Relaxed structures: Pm-3m BaNbO3(111) on P63/mmc Al5C3N(0001)

1 cell of BaNbO3(111) on 3 of Al5C3N(0001), with [1-10] along [1-100]; the film is strained by −0.4% and −0.4% in the plane and +0.5% along its normal. The learned potential PET-MAD placed the film on the substrate, for up to three pairs of terminations. DFT then relaxed up to 6 Å on each side of the interface, with the rest of the substrate held and the rest of the film rigid, and the same atoms of each slab alone.

The interface (30 Al, 5 Ba, 18 C, 6 N, 5 Nb and 15 O atoms), relaxed in r2SCAN+rVV10:
79
Lattice="0 5.7543 0 -4.9834 -2.8772 0 0 0 44.8" pbc="T T F"
N -3.32 -0.003 6.769
N -4.981 2.874 6.769
N -1.659 2.874 6.769
Al -4.982 0.956 6.909
Al -1.66 0.956 6.909
Al -3.321 3.833 6.909
Al -3.321 -0.004 8.8
Al -4.982 2.873 8.8
Al -1.66 2.873 8.8
C -4.981 0.955 9.12
C -1.659 0.955 9.12
C -3.32 3.832 9.12
Al -3.322 -1.918 11.031
Al -1.661 0.959 11.031
Al 0 3.836 11.031
C -3.322 0 12.021
C 0 0 12.021
C -1.661 2.877 12.021
Al -1.661 -0.959 13.013
Al -3.322 1.918 13.013
Al 0 1.918 13.013
C -1.661 -0.959 14.929
C -3.322 1.918 14.929
C 0 1.918 14.929
Al -3.322 0 15.22
Al 0 0 15.22
Al -1.661 2.877 15.22
Al -1.661 -0.959 17.211
N -3.322 0 17.211
N 0 0 17.211
Al -3.322 1.918 17.211
Al 0 1.918 17.211
N -1.661 2.877 17.211
Al -3.322 0 19.201
Al 0 0 19.201
Al -1.661 2.877 19.201
C -1.661 -0.959 19.493
C -3.322 1.918 19.493
C 0 1.918 19.493
Al -4.983 -0.958 21.415
Al -1.661 -0.959 21.401
Al -3.322 1.92 21.409
C -4.977 -2.871 22.412
C -3.328 0.002 22.413
C -1.658 2.871 22.414
Al -1.675 0.922 23.391
Al -3.284 3.846 23.392
Al -0.023 3.869 23.393
C -1.687 0.863 25.346
C -3.226 3.87 25.35
C -0.079 3.911 25.349
Al -4.901 -2.785 25.52
Al -3.446 0.035 25.53
Al -1.63 2.762 25.515
Nb -1.667 -0.955 27.207
O -3.319 -0.833 28.496
O -0.732 0.407 28.481
Ba -3.334 1.917 28.47
O -0.963 3.305 28.489
Nb -0.011 1.919 29.529
Ba -1.674 -0.959 30.787
O -4.18 0.503 30.809
O -1.687 1.893 30.811
O -4.143 3.355 30.812
Nb -3.336 1.917 31.97
O -2.505 0.478 33.142
Ba -0.013 1.917 33.142
O -2.505 3.355 33.142
O -0.013 4.794 33.142
Nb -1.674 -0.959 34.407
O -3.312 -0.959 35.431
O -0.856 0.456 35.432
O -0.858 3.376 35.43
Ba -3.336 1.92 35.721
Nb -0.013 1.922 36.936
O -4.169 -2.364 37.765
O -4.193 0.462 37.769
O -1.645 1.904 37.765
Ba -1.675 -0.948 38.108

The strained slab of Pm-3m BaNbO3(111) alone (5 Ba, 5 Nb and 15 O atoms), relaxed in r2SCAN+rVV10:
25
Lattice="0 5.7543 0 -4.9834 -2.8772 0 0 0 24" pbc="T T F"
Nb -1.667 -0.949 6.715
O -3.375 -0.941 7.461
O -0.815 0.526 7.473
O -0.807 3.332 7.467
Ba -3.326 1.931 7.72
Nb -0.005 1.928 8.756
O -4.156 0.49 9.918
O -1.677 1.924 9.921
O -4.154 3.354 9.92
Ba -1.669 -0.956 10.089
Nb -3.33 1.922 11.136
O -2.501 0.479 12.314
Ba -0.009 1.918 12.314
O -2.501 3.357 12.314
O -0.009 4.795 12.314
Nb -1.671 -0.958 13.579
O -3.308 -0.958 14.603
O -0.852 0.458 14.605
O -0.855 3.377 14.602
Ba -3.332 1.921 14.894
Nb -0.009 1.923 16.108
O -4.165 -2.363 16.937
O -4.189 0.463 16.942
O -1.641 1.905 16.938
Ba -1.671 -0.946 17.28

The interface (30 Al, 5 Ba, 18 C, 6 N, 5 Nb and 15 O atoms), relaxed in r2SCAN+rVV10:
79
Lattice="0 5.7543 0 -4.9834 -2.8772 0 0 0 44.8" pbc="T T F"
Al -3.323 -0.001 6.758
Al -1.662 2.876 6.758
Al -0.001 5.753 6.758
C -3.323 1.917 7.001
C -0.001 1.917 7.001
C -1.662 4.794 7.001
Al -4.98 -0.961 8.943
Al -3.319 1.916 8.943
Al -1.658 4.793 8.943
C -3.321 -0.002 9.95
C -4.983 2.875 9.95
C -1.66 2.875 9.95
Al -1.661 0.958 10.934
Al -3.322 3.835 10.934
Al 0 3.835 10.934
C -3.322 -1.918 12.848
C -1.661 0.959 12.848
C 0 3.836 12.848
Al -3.322 0 13.14
Al 0 0 13.14
Al -1.661 2.877 13.14
Al -3.322 -1.918 15.13
N -3.322 0 15.13
N 0 0 15.13
Al -1.661 0.959 15.13
N -1.661 2.877 15.13
Al 0 3.836 15.13
Al -3.322 0 17.121
Al 0 0 17.121
Al -1.661 2.877 17.121
C -3.322 -1.918 17.413
C -1.661 0.959 17.413
C 0 3.836 17.413
Al -3.322 -1.918 19.328
Al -1.661 0.959 19.328
Al 0 3.836 19.328
C -3.322 0 20.32
C 0 0 20.32
C -1.661 2.877 20.32
Al -4.977 -0.966 21.284
Al -1.672 -0.956 21.289
Al -3.315 1.929 21.281
C -4.961 -0.972 23.214
C -1.674 -0.954 23.226
C -3.3 1.939 23.209
Al -3.323 0.025 23.483
Al -1.622 2.886 23.487
Al -0.006 5.733 23.487
Al -4.94 -1.023 25.332
Al -3.268 1.983 25.309
Al -1.728 -0.943 25.401
N -4.97 2.844 25.525
N -1.597 2.854 25.535
N -3.354 0.07 25.556
Nb -0.045 3.867 27.288
Ba -1.709 0.938 28.446
O -4.37 -0.56 28.484
O -4.066 2.299 28.457
O -1.685 3.966 28.506
Nb -3.366 -1.927 29.545
O -2.566 -0.465 30.8
O -0.066 0.906 30.802
O -2.515 2.384 30.807
Ba -0.05 3.816 30.808
Nb -1.711 0.942 31.962
Ba -3.372 -1.936 33.142
O -0.88 -0.497 33.142
O -3.372 0.941 33.142
O -0.88 2.38 33.142
Nb -0.049 3.82 34.407
O -4.217 -0.477 35.43
O -4.215 2.358 35.433
O -1.687 3.82 35.431
Ba -1.711 0.945 35.721
Nb -3.371 -1.931 36.936
O -2.568 -0.514 37.77
O -0.02 0.928 37.765
O -2.544 2.415 37.765
Ba -0.05 3.831 38.108

The interface (30 Al, 5 Ba, 18 C, 6 N, 5 Nb and 15 O atoms), relaxed in r2SCAN+rVV10:
79
Lattice="0 5.7543 0 -4.9834 -2.8772 0 0 0 46.08" pbc="T T F"
Al -3.323 -0.001 7.06
Al -1.662 2.876 7.06
Al -0.001 5.753 7.06
C -3.323 1.917 7.304
C -0.001 1.917 7.304
C -1.662 4.794 7.304
Al -4.98 -0.961 9.245
Al -3.319 1.916 9.245
Al -1.658 4.793 9.245
C -3.321 -0.002 10.252
C -4.983 2.875 10.252
C -1.66 2.875 10.252
Al -1.661 0.958 11.237
Al -3.322 3.835 11.237
Al 0 3.835 11.237
C -3.322 -1.918 13.151
C -1.661 0.959 13.151
C 0 3.836 13.151
Al -3.322 0 13.442
Al 0 0 13.442
Al -1.661 2.877 13.442
Al -3.322 -1.918 15.433
N -3.322 0 15.433
N 0 0 15.433
Al -1.661 0.959 15.433
N -1.661 2.877 15.433
Al 0 3.836 15.433
Al -3.322 0 17.423
Al 0 0 17.423
Al -1.661 2.877 17.423
C -3.322 -1.918 17.715
C -1.661 0.959 17.715
C 0 3.836 17.715
Al -3.322 -1.918 19.631
Al -1.661 0.959 19.631
Al 0 3.836 19.631
C -3.322 0 20.622
C 0 0 20.622
C -1.661 2.877 20.622
Al -3.326 1.92 21.552
Al -4.977 -0.96 21.657
Al -1.658 4.79 21.652
C -3.331 1.921 23.414
C -4.972 -0.961 23.603
C -1.656 4.785 23.594
Al -3.315 0.092 23.897
Al -4.916 2.842 23.907
Al -1.733 2.814 23.896
Al -1.687 4.751 25.637
Al -4.962 -0.921 25.689
N -3.294 0.028 25.937
N -1.68 2.845 25.929
N -0.017 0 25.984
Al -3.334 1.92 26.395
O -3.322 1.966 28.306
Ba -1.031 0.326 28.538
O -3.454 -1.057 28.959
O -0.988 3.394 28.978
Nb -2.674 3.199 29.611
Ba -4.36 0.283 30.949
O -1.906 1.662 31.045
O -4.415 3.077 31.04
O -1.913 4.576 31.244
Nb -1.051 0.266 32.174
Ba -2.709 3.15 33.334
O -0.202 1.73 33.39
O -2.67 0.318 33.456
O -0.208 4.639 33.452
Nb -4.363 0.286 34.601
Ba -1.043 0.284 35.68
O -3.535 -1.147 35.81
O -3.534 1.718 35.815
O -1.034 3.16 35.814
Nb -2.705 3.165 36.979
Ba -4.37 0.29 38.009
O -1.904 1.774 38.332
O -4.333 3.17 38.295
O -1.903 4.577 38.302
Nb -1.046 0.293 39.026

The strained slab of Pm-3m BaNbO3(111) alone (5 Ba, 5 Nb and 15 O atoms), relaxed in r2SCAN+rVV10:
25
Lattice="0 5.7543 0 -4.9834 -2.8772 0 0 0 24" pbc="T T F"
Ba -1.033 0.282 6.81
O -3.353 -1.1 7.077
O -3.659 1.841 7.076
O -1.07 2.984 7.076
Nb -2.694 3.159 7.909
Ba -4.355 0.282 9.123
O -1.899 1.675 9.399
O -4.377 3.213 9.4
O -1.806 4.591 9.401
Nb -1.033 0.281 10.465
Ba -2.694 3.159 11.602
O -2.676 0.266 11.721
O -0.225 1.715 11.721
O -0.198 4.623 11.722
Nb -4.357 0.279 12.881
Ba -1.037 0.278 13.96
O -3.529 -1.153 14.09
O -3.528 1.712 14.094
O -1.027 3.154 14.094
Nb -2.699 3.159 15.259
Ba -4.364 0.284 16.289
O -1.897 1.768 16.611
O -4.327 3.164 16.575
O -1.897 4.571 16.582
Nb -1.04 0.287 17.306
